Relaxed surfaces of TiFePt2 (P4/mmm)

Miller indices refer to the conventional cell with roughly a = 3.9 Å, c = 3.8 Å. A slab's termination, or an adsorbate's site, needn't be the most stable one. Unless it was free, the lattice is the bulk crystal's, which may come from another functional.

A (111) slab (5 Fe, 10 Pt and 5 Ti atoms, net moment 11.1 μB), relaxed in r2SCAN:
20
Lattice="5.4462 0 0 2.691 4.735 0 0 0 23.6105" pbc="T T F"
Pt 3.971 0.727 7.376
Fe 1.302 0.757 7.387
Pt 2.595 3.093 7.376
Ti 5.369 3.124 7.386
Ti 2.739 1.594 9.492
Pt 5.471 1.602 9.586
Pt 4.097 3.965 9.586
Fe 6.807 3.961 9.57
Ti 0.064 0.037 11.805
Pt 2.787 0.037 11.805
Pt 1.41 2.405 11.805
Fe 4.133 2.405 11.805
Fe 1.459 0.849 14.04
Pt 4.169 0.844 14.025
Pt 2.794 3.207 14.025
Ti 5.527 3.216 14.119
Ti 2.896 1.685 16.224
Pt 5.671 1.717 16.234
Pt 4.294 4.082 16.234
Fe 6.964 4.052 16.224

A (212) slab (16 Fe, 32 Pt and 16 Ti atoms, net moment 37 μB), relaxed in r2SCAN:
64
Lattice="5.4462 0 0 -0.0642 16.4239 0 0 0 24.9755" pbc="T T F"
Fe 1.092 1.242 7.44
Pt 3.729 1.238 7.505
Pt 2.497 7.202 8.106
Ti 5.347 7.191 8.12
Ti 2.602 15.419 8.08
Pt 5.247 15.419 8.054
Fe 1.31 4.991 8.643
Pt 4.009 4.98 8.646
Pt 1.191 13.183 8.684
Fe 3.957 13.213 8.69
Pt 0.018 2.751 9.215
Ti 2.744 2.769 9.266
Pt 2.622 10.947 9.319
Ti -0.042 10.969 9.303
Pt 4.1 8.71 9.795
Pt 1.403 0.465 9.92
Fe 1.343 8.702 9.86
Fe 4.122 0.45 9.96
Ti 2.746 6.374 10.482
Ti -0.02 14.597 10.524
Pt 0.014 6.418 10.564
Pt 2.703 14.619 10.609
Pt 1.387 4.135 11.227
Fe 4.119 4.124 11.201
Fe 1.372 12.344 11.202
Pt 4.102 12.353 11.235
Ti 0.048 1.857 11.798
Pt 2.775 1.851 11.845
Pt 0.015 10.049 11.815
Ti 2.741 10.056 11.77
Pt 1.419 7.78 12.461
Fe 4.139 7.783 12.453
Fe 1.371 15.994 12.522
Pt 4.091 15.996 12.515
Pt 2.8 5.501 13.131
Ti 0.081 5.495 13.177
Pt 0.049 13.727 13.16
Ti 2.769 13.72 13.205
Pt 4.188 3.217 13.749
Pt 1.409 11.424 13.74
Fe 1.456 3.229 13.775
Fe 4.139 11.432 13.773
Pt 0.114 0.934 14.411
Pt 2.807 9.158 14.367
Ti 2.829 0.978 14.493
Ti 0.084 9.179 14.451
Fe 1.452 6.902 15.016
Pt 4.171 6.888 15.055
Fe 4.168 15.074 15.115
Pt 1.411 15.066 15.18
Ti 2.831 4.583 15.71
Ti 0.106 12.807 15.672
Pt 2.889 12.83 15.657
Pt 0.11 4.601 15.76
Pt 1.566 2.372 16.329
Fe 4.265 2.361 16.332
Fe 1.553 10.564 16.285
Pt 4.319 10.593 16.291
Ti 0.227 0.161 16.856
Pt 3.078 0.15 16.87
Pt 0.263 8.357 16.921
Ti 2.909 8.358 16.895
Pt 1.845 6.114 17.47
Fe 4.483 6.11 17.536

A (101) slab (8 Fe, 16 Pt and 8 Ti atoms, net moment 18.4 μB), relaxed in r2SCAN:
32
Lattice="5.4462 0 0 0 7.7474 0 0 0 25.5917" pbc="T T F"
Fe 1.616 5.811 7.484
Pt 4.45 5.811 7.522
Ti 0 0.024 8.78
Pt 2.82 0.005 8.767
Ti 0 3.85 8.78
Pt 2.82 3.869 8.767
Pt 1.368 1.937 9.997
Fe 4.114 1.937 10.034
Pt 1.311 5.811 10.072
Fe 4.06 5.811 10.096
Ti 2.723 0.01 11.391
Pt 5.434 0.016 11.446
Ti 2.723 3.864 11.391
Pt 5.434 3.857 11.446
Fe 1.318 1.937 12.779
Pt 4.032 1.937 12.798
Fe 1.309 5.811 12.813
Pt 4.041 5.811 12.794
Pt 2.639 3.89 14.145
Pt 2.639 7.731 14.145
Ti 5.35 3.884 14.201
Ti 5.35 7.737 14.201
Pt 1.316 1.937 15.519
Fe 4.013 1.937 15.495
Pt 1.259 5.811 15.595
Fe 3.959 5.811 15.558
Ti 2.627 3.897 16.811
Pt 5.253 3.879 16.825
Ti 2.627 7.724 16.811
Pt 5.253 7.742 16.825
Fe 1.011 1.937 18.108
Pt 3.623 1.937 18.07

A (221) slab (16 Fe, 32 Pt and 16 Ti atoms, net moment 36.5 μB), relaxed in r2SCAN:
64
Lattice="5.4782 0 0 0 16.2635 0 0 0 25.0162" pbc="T T F"
Ti 0 16.172 7.518
Fe 2.739 16.231 7.495
Pt 1.378 5.856 8.042
Pt 4.1 5.856 8.042
Pt 1.375 14.064 7.994
Pt 4.103 14.064 7.994
Fe 0 11.789 8.636
Ti 2.739 11.784 8.616
Ti 0 3.728 8.768
Fe 2.739 3.667 8.788
Pt 1.365 1.45 9.168
Pt 4.113 1.45 9.168
Pt 1.37 9.617 9.273
Pt 4.108 9.617 9.273
Ti 0 7.295 9.743
Fe 2.739 7.292 9.838
Ti 2.739 15.364 9.837
Fe 0 15.386 9.878
Pt 1.374 13.046 10.571
Pt 4.104 13.046 10.571
Pt 1.367 5.036 10.657
Pt 4.111 5.036 10.657
Fe 0 2.714 11.189
Ti 2.739 2.699 11.189
Ti 0 10.778 11.185
Fe 2.739 10.802 11.247
Pt 1.368 0.435 11.827
Pt 4.11 0.435 11.827
Pt 1.372 8.502 11.835
Pt 4.107 8.502 11.835
Ti 0 14.411 12.421
Fe 2.739 14.41 12.451
Fe 0 6.295 12.565
Ti 2.739 6.294 12.595
Pt 1.371 4.006 13.189
Pt 4.108 4.006 13.189
Pt 1.368 12.203 13.181
Pt 4.111 12.203 13.181
Ti 0 1.742 13.828
Fe 2.739 1.728 13.827
Fe 0 9.903 13.769
Ti 2.739 9.927 13.831
Pt 1.365 7.658 14.445
Pt 4.114 7.658 14.445
Pt 1.372 15.669 14.359
Pt 4.106 15.669 14.359
Fe 2.739 5.319 15.138
Ti 0 5.34 15.179
Fe 0 13.412 15.178
Ti 2.739 13.41 15.273
Pt 1.369 11.088 15.743
Pt 4.109 11.088 15.743
Pt 1.374 2.991 15.848
Pt 4.104 2.991 15.848
Ti 2.739 0.713 16.249
Fe 0 0.774 16.228
Ti 0 8.921 16.4
Fe 2.739 8.916 16.38
Pt 1.364 6.641 17.022
Pt 4.114 6.641 17.022
Pt 1.361 14.849 16.974
Pt 4.117 14.849 16.974
Fe 0 4.474 17.521
Ti 2.739 4.533 17.498
